Relaxed point defects in In4Sn3O12 (P-1)

Each is one defect in a periodic cell, named by the atoms that it adds and removes. Nearby atoms may have rearranged, and its site needn't be the most stable one. Unless it was free, the lattice is the bulk crystal's, which may come from another functional.

Al in place of one Sn atom (AlIn24O72Sn17, charge +3), loosely relaxed in r2SCAN:
114
Lattice="-7.1883 6.1933 -0.009 2.0948 2.4185 -12.0969 -11.3367 -6.1997 -0.0059" pbc="T T T"
O -7.87 -1.514 -11.856
O -10.931 3.307 -11.611
O -4.866 3.303 -11.59
O -8.779 4.94 -11.626
O -2.717 4.881 -11.625
In -12.81 4.245 -11.453
In -0.666 4.241 -11.47
In -6.757 4.18 -11.44
O -0.386 1.968 -11.055
Sn -10.91 1.251 -10.993
Sn -5.672 7.39 -10.978
Sn -4.727 1.301 -10.944
O -6.836 1.516 -10.881
O -13.014 1.555 -10.942
O -10.548 -0.716 -10.314
O -4.41 -0.55 -10.155
O -5.469 5.598 -10.149
O -15.758 2.314 -9.895
In -9.741 4.394 -9.85
In -8.622 -1.708 -9.85
In -3.619 4.39 -9.815
O -9.572 2.131 -9.669
O -3.326 2.192 -9.702
O -6.422 -2.327 -9.455
O -7.464 3.833 -9.401
O -1.297 3.9 -9.382
Sn -13.823 1.828 -9.077
Sn -7.638 1.834 -8.998
Sn -1.433 1.882 -9.004
O -14.308 -0.099 -8.612
O -7.973 -0.144 -8.573
O -11.891 1.289 -8.612
O 0.484 1.356 -8.581
O -8.975 6.075 -8.604
O -5.697 1.376 -8.544
In -11.597 -0.825 -8.263
In -5.452 -0.777 -8.251
In -6.518 5.389 -8.236
O -9.748 -1.998 -7.983
O -10.775 4.205 -7.963
O -4.658 4.21 -7.94
O -14.599 2.146 -7.196
In -10.588 2.24 -7.206
In -9.586 -3.923 -7.15
O -8.412 2.065 -7.087
O -2.217 2.112 -7.096
In -4.416 2.283 -7.133
Sn -14.839 -0.657 -6.683
Sn -8.643 -0.693 -6.66
Sn -9.651 5.522 -6.672
O -12.823 -1.307 -6.569
O -6.627 -1.341 -6.565
O -10.474 0.156 -6.54
O -4.292 0.193 -6.501
O -7.651 4.868 -6.531
O -5.334 6.405 -6.461
O -12.122 2.207 -5.601
O -11.11 -3.982 -5.499
O -8.779 -2.489 -5.537
O -5.972 2.256 -5.533
O -9.796 3.745 -5.517
O -3.647 3.787 -5.533
Sn -13.945 3.061 -5.441
Sn -7.808 3.088 -5.404
Sn -1.633 3.114 -5.407
In -5.881 0.115 -4.953
O -14.218 0.375 -4.997
In -12.012 0.133 -4.92
O -8.03 0.222 -4.925
O -1.855 0.298 -4.934
In -6.848 6.363 -4.875
O -11.832 -1.824 -4.118
O -5.608 -1.82 -4.122
O -6.696 4.458 -4.055
In -9.936 -3.02 -3.844
In -10.93 3.183 -3.828
In -4.8 3.22 -3.824
O -10.681 1.041 -3.561
O -7.455 -3.612 -3.5
O -4.69 1.036 -3.499
O -8.401 2.5 -3.49
O -2.412 2.58 -3.544
O -16.947 1.041 -3.194
Sn -14.909 0.596 -3.065
Sn -2.786 0.6 -3.122
Sn -8.807 0.51 -3.031
O -15.206 -1.411 -2.68
O -9.909 4.777 -2.65
O -9.174 -1.52 -2.596
O -12.985 0.224 -2.473
O -0.832 0.487 -2.423
In -12.995 -1.951 -2.279
O -6.938 0.121 -2.306
In -6.598 -2.047 -2.207
In -7.689 4.108 -2.23
O -11.363 -3.432 -2.026
O -11.939 2.943 -1.912
O -5.837 2.973 -1.876
O -11.858 -4.695 -1.439
O -3.46 0.893 -1.182
Al -10.062 -5.22 -1.104
O -15.497 0.76 -1.097
O -9.61 0.797 -1.126
Sn -11.666 1.076 -1.118
Sn -5.559 1.091 -1.087
In -15.912 -1.82 -0.614
In -3.47 -1.782 -0.604
O -6.478 5.513 -0.553
In -9.679 -1.812 -0.536
O -11.606 -1.02 -0.512
O -13.851 -2.472 -0.447
O -7.603 -2.462 -0.42
O -5.362 -0.929 -0.419
O -8.576 3.737 -0.403

Al in place of one Sn atom (AlIn24O72Sn17, atomic moments summing to 0.9 μB), loosely relaxed in r2SCAN:
114
Lattice="-7.1883 6.1933 -0.009 2.0948 2.4185 -12.0969 -11.3367 -6.1997 -0.0059" pbc="T T T"
O -10.021 -2.863 -11.65
O -7.815 -1.327 -11.661
O -11.044 3.333 -11.658
O -4.851 3.34 -11.664
O -8.817 4.842 -11.654
O -2.653 4.852 -11.675
In -6.746 4.208 -11.539
In -0.577 4.234 -11.479
In -12.928 4.252 -11.482
Sn -10.938 1.311 -10.988
Sn -4.764 1.321 -11.006
O -6.858 1.609 -10.971
Sn -5.77 7.51 -10.995
O -13.02 1.554 -10.935
O -0.674 1.554 -10.926
O -10.632 -0.534 -10.184
O -4.454 -0.529 -10.185
O -5.474 5.659 -10.191
In -8.78 -1.771 -9.858
In -3.627 4.419 -9.88
In -9.79 4.423 -9.847
O -15.775 2.208 -9.683
O -9.608 2.213 -9.676
O -3.418 2.206 -9.702
O -6.423 -2.345 -9.428
O -7.449 3.849 -9.446
O -1.266 3.848 -9.432
Sn -13.844 1.835 -9.054
Sn -7.671 1.839 -9.057
Sn -1.495 1.838 -9.043
O -14.211 -0.149 -8.614
O -8.028 -0.143 -8.594
O -5.758 1.36 -8.555
O -9.055 6.05 -8.595
O -11.937 1.357 -8.533
O 0.411 1.357 -8.521
In -11.666 -0.795 -8.279
In -5.499 -0.782 -8.264
In -6.513 5.4 -8.279
O -9.796 -1.978 -7.953
O -4.639 4.2 -7.969
O -10.82 4.202 -7.947
In -9.582 -3.927 -7.178
In -10.599 2.258 -7.18
In -4.43 2.257 -7.181
O -14.576 2.099 -7.129
O -8.422 2.066 -7.115
O -2.257 2.105 -7.127
Sn -14.83 -0.68 -6.692
Sn -9.674 5.514 -6.668
O -12.825 -1.346 -6.583
O -6.645 -1.323 -6.556
Sn -8.652 -0.647 -6.635
O -7.667 4.836 -6.572
O -10.504 0.178 -6.534
O -4.318 0.18 -6.51
O -5.323 6.372 -6.533
O -11.116 -3.976 -5.561
O -5.955 2.224 -5.564
O -8.776 -2.475 -5.548
O -12.107 2.212 -5.506
O -9.793 3.728 -5.511
O -3.62 3.748 -5.53
Sn -6.763 -3.107 -5.42
Sn -7.801 3.047 -5.408
Sn -1.606 3.078 -5.43
O -14.188 0.312 -4.995
O -1.843 0.307 -4.97
In -12.013 0.12 -4.922
In -5.903 0.164 -4.875
O -8.066 0.259 -4.89
In -6.849 6.339 -4.906
O -11.797 -1.808 -4.153
O -5.618 -1.787 -4.134
O -6.661 4.375 -4.14
In -9.886 -2.958 -3.814
In -10.951 3.218 -3.815
In -4.747 3.204 -3.825
O -10.424 1.016 -3.687
O -16.834 1.052 -3.57
O -7.398 -3.618 -3.494
O -4.523 1.037 -3.515
O -8.395 2.422 -3.495
O -2.254 2.559 -3.507
Al -8.685 0.535 -3.056
Sn -14.914 0.589 -3.071
Sn -2.588 0.572 -3.048
O -15.113 -1.42 -2.675
O -9.014 -1.331 -2.703
O -9.975 4.744 -2.679
O -12.887 0.249 -2.537
O -6.921 0.249 -2.43
O -0.652 0.202 -2.43
In -12.802 -2.01 -2.255
In -6.686 -1.931 -2.262
In -7.679 4.149 -2.26
O -11.964 2.921 -1.952
O -10.958 -3.254 -1.934
O -5.792 2.972 -1.936
O -9.604 0.902 -1.358
O -15.736 0.845 -1.181
O -3.41 0.82 -1.162
Sn -5.518 1.086 -1.183
Sn -10.651 -5.106 -1.12
Sn -11.663 1.104 -1.068
In -9.678 -1.801 -0.691
In -15.86 -1.832 -0.634
In -3.514 -1.818 -0.63
O -13.772 -2.446 -0.464
O -7.612 -2.443 -0.461
O -11.574 -0.913 -0.452
O -5.416 -0.937 -0.501
O -8.621 3.748 -0.454
O -6.407 5.274 -0.462

Al in place of one Sn atom (AlIn24O72Sn17, charge +2, atomic moments summing to 0.9 μB), loosely relaxed in r2SCAN:
114
Lattice="-7.1883 6.1933 -0.009 2.0948 2.4185 -12.0969 -11.3367 -6.1997 -0.0059" pbc="T T T"
O -8.156 -0.838 -11.883
O -11.047 3.305 -11.727
O -4.827 3.329 -11.67
O -8.817 4.823 -11.695
O -9.852 -2.903 -11.605
In -12.892 4.248 -11.6
O -2.602 4.795 -11.648
In -0.504 4.156 -11.474
In -6.714 4.237 -11.445
Sn -10.926 1.288 -11.038
Sn -4.703 1.331 -10.97
O -13.018 1.547 -10.981
O -0.647 1.615 -10.943
O -6.766 1.658 -10.891
Sn -5.767 7.452 -10.935
O -10.635 -0.564 -10.212
O -4.452 -0.553 -10.235
O -5.417 5.612 -10.162
In -8.823 -1.829 -9.878
In -9.773 4.407 -9.881
O -9.534 2.206 -9.826
In -3.556 4.413 -9.837
O -6.579 -2.277 -9.659
O -3.406 2.21 -9.654
O -15.78 2.136 -9.607
O -1.235 3.833 -9.411
O -7.45 3.869 -9.409
Sn -13.817 1.834 -9.097
Sn -1.473 1.83 -9.031
Sn -7.662 1.851 -9.038
O -8.059 -0.138 -8.68
O -14.109 -0.165 -8.572
O 0.432 1.312 -8.558
O -11.884 1.407 -8.619
O -9.075 6.053 -8.622
O -5.758 1.346 -8.523
In -11.695 -0.775 -8.272
In -5.496 -0.793 -8.339
In -6.462 5.382 -8.258
O -9.82 -1.982 -7.986
O -10.841 4.199 -8.006
O -4.593 4.207 -7.931
In -9.536 -3.938 -7.256
O -14.529 2.135 -7.18
In -10.617 2.278 -7.171
In -4.406 2.254 -7.181
O -8.438 2.095 -7.138
O -2.232 2.089 -7.115
Sn -8.648 -0.652 -6.741
Sn -2.473 -0.64 -6.682
O -6.626 -1.314 -6.646
Sn -14.801 -0.698 -6.649
O -7.651 4.89 -6.576
O -12.785 -1.345 -6.496
O -10.491 0.188 -6.538
O -4.298 0.185 -6.534
O -5.286 6.392 -6.535
O -11.084 -3.926 -5.623
O -8.735 -2.433 -5.616
O -12.118 2.211 -5.557
O -5.956 2.243 -5.567
O -9.793 3.773 -5.561
Sn -6.743 -3.079 -5.464
Sn -7.781 3.112 -5.455
O -3.593 3.718 -5.48
Sn -1.599 3.034 -5.398
O -7.998 0.287 -5.018
O -1.812 0.366 -4.963
In -6.836 6.364 -4.956
In -12.03 0.128 -4.902
In -5.811 0.155 -4.94
O -14.227 0.306 -4.947
O -5.617 -1.793 -4.177
O -6.648 4.423 -4.134
In -9.871 -2.957 -3.95
O -11.751 -1.822 -4.018
In -10.93 3.216 -3.855
In -4.803 3.192 -3.827
O -16.943 1.164 -3.572
O -7.459 -3.585 -3.528
O -10.718 1.044 -3.496
O -4.471 1.048 -3.548
O -8.423 2.55 -3.548
O -2.155 2.561 -3.429
Sn -15.067 0.644 -3.053
Sn -8.759 0.579 -3.139
Sn -2.543 0.573 -3.022
O -9.079 -1.439 -2.736
O -9.958 4.744 -2.691
O -15.234 -1.385 -2.641
O -6.862 0.16 -2.433
O -13.142 0.327 -2.444
In -6.612 -2.023 -2.257
In -13.011 -1.847 -2.291
O -0.628 0.207 -2.297
In -7.679 4.156 -2.246
O -11.974 2.977 -1.955
O -5.812 2.903 -1.931
O -9.537 0.799 -1.175
Sn -11.691 1.124 -1.183
O -3.388 0.779 -1.147
O -16.076 0.902 -1.11
Sn -5.487 1.057 -1.129
Al -10.793 -5.554 -1.017
O -10.705 -3.653 -1.034
In -9.547 -1.335 -0.678
O -11.617 -0.936 -0.667
In -15.888 -1.934 -0.597
In -3.489 -1.82 -0.629
O -13.768 -2.495 -0.476
O -7.67 -2.438 -0.479
O -5.401 -0.964 -0.468
O -8.631 3.711 -0.435
O -6.432 5.15 -0.412

Na in place of one In atom (In23NaO72Sn18, charge -2), loosely relaxed in r2SCAN:
114
Lattice="-7.1883 6.1933 -0.009 2.0948 2.4185 -12.0969 -11.3367 -6.1997 -0.0059" pbc="T T T"
O -10.012 -2.858 -11.67
O -2.647 4.88 -11.663
O -7.773 -1.368 -11.644
O -11.011 3.35 -11.617
O -4.866 3.353 -11.643
O -8.834 4.892 -11.636
In -12.905 4.231 -11.461
In -6.751 4.27 -11.483
In -0.551 4.259 -11.502
Sn -10.908 1.321 -11.015
Sn -4.766 1.316 -10.999
Sn -5.766 7.539 -11.022
O -12.993 1.546 -10.92
O -6.853 1.55 -10.948
O -0.678 1.563 -10.934
O -10.61 -0.52 -10.196
O -4.436 -0.518 -10.154
O -5.475 5.684 -10.198
In -8.778 -1.79 -9.883
In -9.785 4.418 -9.853
In -3.626 4.425 -9.878
O -15.736 2.21 -9.744
O -9.6 2.204 -9.661
O -3.416 2.216 -9.694
O -1.258 3.862 -9.46
O -6.399 -2.353 -9.407
O -7.433 3.85 -9.443
Sn -13.838 1.83 -9.051
Sn -7.665 1.83 -9.056
Sn -1.478 1.854 -9.043
O -8.028 -0.153 -8.594
O -14.225 -0.15 -8.639
O 0.445 1.387 -8.55
O -9.022 6.059 -8.6
O -11.939 1.35 -8.512
O -5.754 1.369 -8.541
In -11.65 -0.786 -8.294
In -5.479 -0.779 -8.264
In -6.509 5.434 -8.275
O -9.811 -2.004 -7.999
O -10.797 4.206 -7.961
O -4.651 4.218 -7.982
In -10.59 2.256 -7.177
In -4.413 2.282 -7.186
In -9.611 -3.911 -7.098
O -14.603 2.053 -7.142
O -8.416 2.136 -7.148
O -2.255 2.126 -7.139
Sn -14.829 -0.658 -6.696
Sn -8.649 -0.723 -6.665
Sn -9.655 5.511 -6.677
O -12.832 -1.319 -6.632
O -6.607 -1.331 -6.576
O -7.657 4.853 -6.586
O -10.467 0.172 -6.545
O -4.292 0.191 -6.544
O -5.329 6.368 -6.522
O -11.178 -4.044 -5.638
O -8.749 -2.457 -5.577
O -12.143 2.229 -5.587
O -5.946 2.23 -5.589
O -3.614 3.755 -5.553
O -9.799 3.725 -5.53
Sn -6.803 -3.124 -5.417
Sn -7.778 3.084 -5.433
Sn -1.582 3.115 -5.422
O -14.209 0.306 -4.99
O -8.012 0.33 -4.997
O -1.847 0.254 -4.964
In -12.024 0.144 -4.93
In -5.847 0.144 -4.931
In -6.841 6.374 -4.861
O -11.915 -1.768 -4.182
O -6.631 4.385 -4.162
O -5.63 -1.788 -4.14
Na -9.953 -2.981 -3.811
In -10.978 3.189 -3.834
In -4.742 3.203 -3.84
O -10.675 1.061 -3.591
O -4.508 1.055 -3.592
O -14.474 2.498 -3.501
O -2.262 2.528 -3.522
O -8.396 2.552 -3.511
O -16.897 0.901 -3.388
Sn -14.944 0.563 -3.052
Sn -8.768 0.565 -3.055
Sn -2.614 0.56 -3.069
O -15.127 -1.468 -2.684
O -10.045 4.745 -2.683
O -8.908 -1.387 -2.594
O -13.007 0.19 -2.393
O -0.719 0.169 -2.417
O -6.804 0.251 -2.444
In -12.78 -2.037 -2.277
In -6.705 -1.997 -2.264
In -7.648 4.182 -2.262
O -11.998 2.956 -1.911
O -5.792 2.959 -1.931
O -11.042 -3.243 -1.82
Sn -10.612 -5.104 -1.232
O -3.425 0.849 -1.176
O -9.596 0.958 -1.19
O -15.691 0.783 -1.118
Sn -11.676 1.107 -1.115
Sn -5.501 1.113 -1.114
In -9.695 -1.894 -0.673
In -15.841 -1.791 -0.65
In -3.53 -1.82 -0.632
O -13.767 -2.43 -0.465
O -5.415 -0.908 -0.458
O -8.621 3.772 -0.465
O -6.408 5.279 -0.503
O -7.577 -2.473 -0.422
O -11.533 -0.886 -0.422

Na in place of one In atom (In23NaO72Sn18), loosely relaxed in r2SCAN:
114
Lattice="-7.1883 6.1933 -0.009 2.0948 2.4185 -12.0969 -11.3367 -6.1997 -0.0059" pbc="T T T"
O -10.064 -2.848 -11.717
O -7.82 -1.366 -11.659
O -2.716 4.931 -11.706
O -10.994 3.351 -11.615
O -4.862 3.355 -11.579
O -8.799 4.894 -11.647
In -12.912 4.209 -11.455
In -6.739 4.282 -11.456
In -0.6 4.299 -11.517
Sn -10.939 1.319 -10.99
Sn -4.737 1.281 -11.012
Sn -5.767 7.562 -11.042
O -6.821 1.435 -10.898
O -0.671 1.511 -10.87
O -13.002 1.6 -10.937
O -10.683 -0.545 -10.196
O -4.354 -0.536 -10.158
O -5.587 5.754 -10.081
In -8.869 -1.869 -9.914
O -15.645 2.213 -9.897
In -9.696 4.412 -9.858
In -3.656 4.446 -9.894
O -9.592 2.168 -9.664
O -3.496 2.127 -9.595
O -1.502 3.933 -9.565
O -6.368 -2.318 -9.401
O -7.444 3.737 -9.437
Sn -7.703 1.706 -9.06
Sn -13.844 1.866 -9.025
Sn -1.517 1.943 -9.049
O -8.278 -0.31 -8.581
O -14.239 -0.12 -8.622
O -11.92 1.363 -8.56
O 0.517 2.27 -8.648
O -8.683 6.112 -8.529
O -10.36 -2.531 -8.385
O -5.861 1.238 -8.414
In -11.805 -0.796 -8.342
In -5.369 -0.835 -8.262
In -6.501 5.245 -8.211
O -10.656 4.209 -7.979
O -4.617 4.159 -8.012
In -10.594 2.216 -7.187
In -4.395 2.24 -7.222
O -8.419 1.872 -7.076
O -14.469 2.08 -7.105
O -2.219 2.141 -7.13
Na -9.496 -3.935 -6.925
Sn -14.879 -0.631 -6.694
Sn -9.563 5.464 -6.654
O -12.865 -1.3 -6.595
O -6.568 -1.213 -6.556
Sn -8.549 -0.46 -6.561
O -10.498 0.04 -6.616
O -4.19 0.16 -6.56
O -7.662 4.657 -6.572
O -5.438 6.257 -6.599
O -8.735 -2.244 -5.554
O -12.104 2.237 -5.568
O -5.899 2.212 -5.579
O -3.62 3.755 -5.555
Sn -6.766 -3.055 -5.475
O -9.773 3.642 -5.539
O -11.164 -3.973 -5.41
Sn -7.766 2.968 -5.36
Sn -1.605 3.126 -5.422
In -12.031 0.159 -4.958
O -1.808 0.236 -4.958
O -14.218 0.29 -4.971
In -5.731 0.144 -4.934
O -7.92 0.464 -4.881
In -6.819 6.348 -4.907
O -5.598 -1.795 -4.14
O -11.827 -1.748 -4.143
O -6.621 4.382 -4.149
In -9.929 -2.961 -3.896
In -10.923 3.178 -3.818
In -4.73 3.215 -3.837
O -7.416 -3.611 -3.563
O -10.64 1.031 -3.607
O -4.494 1.047 -3.531
O -16.846 1.054 -3.514
O -2.273 2.57 -3.5
O -8.42 2.576 -3.414
Sn -14.924 0.596 -3.061
Sn -2.579 0.581 -3.052
Sn -8.76 0.583 -2.986
O -15.149 -1.417 -2.683
O -8.983 -1.436 -2.665
O -10.016 4.766 -2.669
O -13 0.234 -2.415
O -0.66 0.226 -2.45
In -12.814 -1.99 -2.259
In -6.645 -2.02 -2.26
O -6.846 0.186 -2.346
In -7.621 4.218 -2.248
O -5.797 2.948 -1.963
O -10.961 -3.227 -1.948
O -11.975 2.942 -1.916
Sn -10.634 -5.084 -1.175
O -15.724 0.844 -1.163
O -9.596 0.843 -1.123
O -3.416 0.823 -1.146
Sn -11.68 1.098 -1.087
Sn -5.497 1.123 -1.116
In -15.856 -1.771 -0.652
In -9.688 -1.869 -0.634
In -3.503 -1.794 -0.625
O -7.58 -2.484 -0.451
O -13.785 -2.424 -0.473
O -6.421 5.288 -0.544
O -11.565 -0.929 -0.443
O -5.388 -0.9 -0.42
O -8.594 3.77 -0.443

Na in place of one In atom (In23NaO72Sn18, charge +2), loosely relaxed in r2SCAN:
114
Lattice="-7.1883 6.1933 -0.009 2.0948 2.4185 -12.0969 -11.3367 -6.1997 -0.0059" pbc="T T T"
O -9.209 1.28 -11.916
O -9.79 -2.727 -11.735
O -2.645 4.795 -11.662
O -8.795 4.945 -11.665
O -10.941 3.266 -11.638
In -5.604 -1.802 -11.5
O -4.914 3.247 -11.532
In -0.488 4.201 -11.481
In -6.712 4.312 -11.532
O -7.828 -0.521 -11.237
O -8.048 0.864 -11.085
Sn -5.674 7.547 -11.088
O -0.53 1.729 -10.971
Sn -4.566 1.292 -10.945
O -13.086 1.52 -10.942
Sn -11.026 1.299 -10.796
O -4.334 -0.59 -10.166
O -5.474 5.691 -10.227
O -10.646 -0.576 -10.1
In -9.738 4.399 -9.859
In -3.608 4.425 -9.853
In -8.813 -1.777 -9.809
O -15.801 2.223 -9.696
O -6.501 -2.315 -9.584
O -3.344 2.191 -9.584
O -9.711 2.238 -9.457
O -7.441 3.741 -9.549
O -1.256 3.864 -9.435
O -5.808 1.356 -9.082
Sn -13.888 1.831 -9.072
Sn -7.789 1.819 -8.953
Sn -1.398 1.859 -9.029
O -14.24 -0.152 -8.594
O -11.965 1.365 -8.591
O -8.956 6.031 -8.648
O -8.003 -0.151 -8.473
O 0.451 1.336 -8.473
In -5.542 -0.815 -8.34
In -6.524 5.394 -8.306
In -11.682 -0.809 -8.243
O -10.843 4.234 -7.956
O -4.69 4.209 -8.004
O -9.804 -2.015 -7.912
In -4.408 2.276 -7.328
In -10.618 2.283 -7.196
In -9.569 -3.96 -7.135
O -14.57 2.072 -7.139
O -2.218 2.102 -7.138
O -8.437 2.154 -7.097
Sn -14.827 -0.66 -6.652
O -4.363 0.245 -6.725
Sn -9.681 5.527 -6.731
O -6.627 -1.386 -6.595
O -12.823 -1.326 -6.565
Sn -8.667 -0.731 -6.613
O -7.657 4.869 -6.595
O -10.485 0.186 -6.535
O -5.31 6.369 -6.475
O -5.944 2.23 -5.713
O -12.115 2.217 -5.579
O -3.622 3.753 -5.568
O -11.113 -3.992 -5.505
O -8.76 -2.539 -5.533
O -9.798 3.772 -5.534
Sn -13.94 3.061 -5.414
Sn -7.77 3.096 -5.438
Sn -1.619 3.075 -5.444
In -5.838 0.145 -5.028
O -1.895 0.328 -5.04
O -7.994 0.371 -5.027
In -11.987 0.136 -4.927
O -14.163 0.29 -4.914
In -6.874 6.322 -4.913
O -5.649 -1.771 -4.155
O -6.588 4.367 -4.179
O -11.836 -1.806 -4.142
In -10.982 3.222 -3.853
In -4.736 3.183 -3.873
In -9.96 -2.989 -3.828
O -4.565 1.021 -3.604
O -10.711 1.073 -3.508
O -14.485 2.495 -3.463
O -8.396 2.545 -3.523
O -2.325 2.543 -3.547
O -16.856 0.999 -3.439
Sn -2.649 0.542 -3.129
Sn -8.762 0.571 -3.082
O -8.81 -1.438 -2.989
Sn -14.881 0.575 -2.982
O -10.023 4.744 -2.702
O -15.159 -1.411 -2.623
O -0.703 0.133 -2.578
In -12.867 -2.123 -2.268
O -6.867 0.237 -2.325
In -7.623 4.141 -2.304
In -6.712 -1.955 -2.25
O -12.949 0.083 -2.211
O -11.04 -3.276 -1.966
O -5.758 2.935 -1.945
O -12.028 3.012 -1.919
Sn -10.676 -5.161 -1.392
O -3.345 0.906 -1.224
Na -9.599 -1.773 -1.051
O -9.622 0.775 -1.138
O -15.81 1.109 -1.077
Sn -5.457 1.094 -1.127
Sn -11.633 1.207 -1.126
In -3.452 -1.765 -0.652
In -15.84 -1.914 -0.619
O -6.372 5.272 -0.597
O -8.582 3.775 -0.501
O -13.714 -2.413 -0.392
O -5.272 -0.836 -0.384
O -7.546 -2.263 -0.318

Na in place of one In atom (In23NaO72Sn18, charge +4), loosely relaxed in r2SCAN:
114
Lattice="-7.1883 6.1933 -0.009 2.0948 2.4185 -12.0969 -11.3367 -6.1997 -0.0059" pbc="T T T"
O -9.227 1.217 -11.943
O -9.767 -2.709 -11.715
O -2.64 4.796 -11.654
O -8.789 4.939 -11.687
O -10.906 3.245 -11.635
O -4.917 3.239 -11.545
In -0.486 4.193 -11.487
In -12.756 4.33 -11.512
In -6.707 4.316 -11.533
O -7.833 -0.477 -11.246
O -8.121 0.847 -11.107
Sn -5.668 7.537 -11.097
O -13.107 1.566 -10.956
O -0.523 1.743 -10.972
Sn -4.572 1.284 -10.934
Sn -11.062 1.301 -10.767
O -4.331 -0.609 -10.178
O -5.469 5.687 -10.225
O -10.637 -0.578 -10.095
In -9.715 4.396 -9.867
In -8.82 -1.8 -9.791
In -3.606 4.434 -9.847
O -15.819 2.203 -9.675
O -6.541 -2.299 -9.601
O -3.339 2.197 -9.592
O -9.677 2.22 -9.478
O -7.437 3.746 -9.542
O -1.249 3.871 -9.436
O -5.805 1.347 -9.093
Sn -13.896 1.832 -9.07
Sn -1.398 1.864 -9.032
Sn -7.766 1.84 -8.908
O -8.945 6.036 -8.658
O -14.213 -0.151 -8.584
O -11.951 1.38 -8.629
O -8.021 -0.142 -8.496
O 0.455 1.343 -8.471
In -5.536 -0.822 -8.346
In -6.511 5.395 -8.304
In -11.688 -0.81 -8.23
O -10.828 4.228 -7.974
O -4.678 4.21 -7.999
O -9.805 -2.016 -7.9
In -4.402 2.279 -7.314
In -10.625 2.286 -7.189
In -9.566 -3.958 -7.118
O -14.564 2.091 -7.137
O -8.441 2.13 -7.063
O -2.213 2.097 -7.138
O -4.362 0.24 -6.738
Sn -9.677 5.537 -6.742
O -6.634 -1.374 -6.602
O -12.824 -1.33 -6.553
Sn -14.828 -0.668 -6.646
Sn -8.674 -0.722 -6.619
O -7.655 4.87 -6.602
O -10.495 0.192 -6.541
O -5.308 6.371 -6.479
O -5.95 2.227 -5.713
O -12.111 2.217 -5.576
O -3.623 3.743 -5.565
O -11.114 -3.991 -5.505
O -8.76 -2.528 -5.521
O -9.795 3.785 -5.545
Sn -13.935 3.069 -5.41
Sn -7.763 3.119 -5.43
Sn -1.623 3.069 -5.437
In -5.837 0.144 -5.046
O -1.893 0.339 -5.046
O -8 0.354 -5.017
In -11.987 0.133 -4.922
O -14.163 0.29 -4.911
In -6.87 6.323 -4.917
O -5.648 -1.766 -4.159
O -6.585 4.373 -4.174
O -11.84 -1.811 -4.13
In -10.977 3.231 -3.866
In -4.737 3.188 -3.863
In -9.976 -3.002 -3.836
O -4.566 1.02 -3.617
O -10.721 1.076 -3.485
O -14.488 2.502 -3.461
O -2.332 2.54 -3.533
O -8.405 2.551 -3.527
O -16.863 1.003 -3.435
Sn -2.65 0.538 -3.13
Sn -8.762 0.589 -3.086
O -8.797 -1.438 -3.015
Sn -14.886 0.578 -2.981
O -10.011 4.742 -2.71
O -15.159 -1.41 -2.615
O -0.706 0.145 -2.57
In -12.884 -2.117 -2.262
O -6.864 0.234 -2.335
In -7.621 4.147 -2.302
In -6.681 -1.961 -2.24
O -12.958 0.086 -2.202
O -11.03 -3.259 -1.951
O -5.763 2.929 -1.941
O -12.021 3.023 -1.93
Sn -10.671 -5.157 -1.391
O -3.367 0.873 -1.217
Sn -11.625 1.216 -1.158
Na -9.573 -1.743 -1.073
O -9.624 0.723 -1.127
O -15.81 1.123 -1.083
Sn -5.48 1.099 -1.097
In -3.445 -1.749 -0.656
In -15.849 -1.917 -0.617
O -6.376 5.276 -0.598
O -8.583 3.775 -0.502
O -13.719 -2.409 -0.372
O -5.299 -0.864 -0.4
O -7.567 -2.285 -0.309
